Relaxed point defects in TaTi2ZnC2 (P63/mmc)

Each is one defect in a periodic cell, named by the atoms that it adds and removes. Nearby atoms may have rearranged, and its site needn't be the most stable one. Unless it was free, the lattice is the bulk crystal's, which may come from another functional.

One interstitial He atom (C28HeTa14Ti28Zn14), relaxed in r2SCAN with the lattice free:
85
Lattice="-6.2258 -5.3918 0.0001 -7.7823 2.6959 0.0004 0.0007 -0.0007 -18.4509" pbc="T T T"
Ta -7.758 -2.705 -18.442
Ta -4.648 -2.71 -18.442
Ta -7.764 2.687 -18.442
C -7.75 -4.497 -17.093
C -12.442 -1.802 -17.093
C -9.312 -1.803 -17.125
C -6.204 -1.821 -17.093
C -3.09 -1.815 -17.126
C -7.768 0.89 -17.125
C -4.648 0.888 -17.13
Ti -9.336 -3.597 -16.067
Ti -4.632 -0.897 -16.067
Ti -6.202 1.767 -16.067
Ti -6.204 -3.606 -16.013
Ti -10.856 -0.921 -16.04
Ti -7.76 -0.889 -16.04
Ti -1.554 -0.919 -16.041
He -6.205 -3.606 -13.957
Zn -11.06 -2.786 -13.818
Zn -8.404 -2.42 -13.815
Zn -4.082 -2.292 -13.814
Zn -6.043 -0.129 -13.819
Zn -9.319 -0.009 -13.818
Zn -3.072 0.191 -13.818
Zn -7.687 1.988 -13.815
Ti -9.338 -3.595 -11.57
Ti -6.208 -3.601 -11.618
Ti -10.861 -0.916 -11.596
Ti -7.763 -0.887 -11.596
Ti -4.637 -0.895 -11.569
Ti -1.555 -0.914 -11.597
Ti -6.205 1.772 -11.569
C -7.753 -4.494 -10.541
C -12.445 -1.798 -10.541
C -9.315 -1.799 -10.511
C -6.207 -1.817 -10.541
C -3.093 -1.811 -10.511
C -7.771 0.893 -10.511
C -4.651 0.892 -10.506
Ta -10.881 -2.7 -9.181
Ta -7.761 -2.701 -9.193
Ta -4.651 -2.706 -9.193
Ta -9.32 -0.007 -9.186
Ta -6.208 -0.012 -9.181
Ta -3.09 -0.005 -9.181
Ta -7.767 2.69 -9.193
C -9.32 -3.6 -7.851
C -6.208 -3.602 -7.851
C -4.65 -0.907 -7.851
C -6.209 1.79 -7.851
C -10.878 -0.905 -7.847
C -7.764 -0.907 -7.847
C -1.537 -0.906 -7.847
Ti -7.764 -4.498 -6.784
Ti -12.435 -1.806 -6.784
Ti -9.321 -1.805 -6.782
Ti -6.205 -1.805 -6.784
Ti -3.095 -1.803 -6.783
Ti -7.763 0.891 -6.782
Ti -4.651 0.891 -6.786
Zn -10.877 -2.727 -4.592
Zn -7.76 -2.7 -4.592
Zn -4.648 -2.712 -4.592
Zn -9.319 -0.009 -4.592
Zn -6.186 0.002 -4.592
Zn -3.113 0.004 -4.593
Zn -7.767 2.689 -4.592
Ti -7.762 -4.501 -2.401
Ti -12.433 -1.809 -2.401
Ti -9.319 -1.808 -2.402
Ti -6.203 -1.808 -2.401
Ti -3.093 -1.806 -2.403
Ti -7.761 0.889 -2.402
Ti -4.649 0.889 -2.399
C -9.317 -3.602 -1.334
C -6.205 -3.604 -1.333
C -10.876 -0.908 -1.338
C -7.762 -0.91 -1.338
C -4.648 -0.91 -1.334
C -1.535 -0.908 -1.338
C -6.207 1.787 -1.334
Ta -10.879 -2.703 -0.004
Ta -9.318 -0.01 0
Ta -6.206 -0.016 -0.004
Ta -3.087 -0.008 -0.004
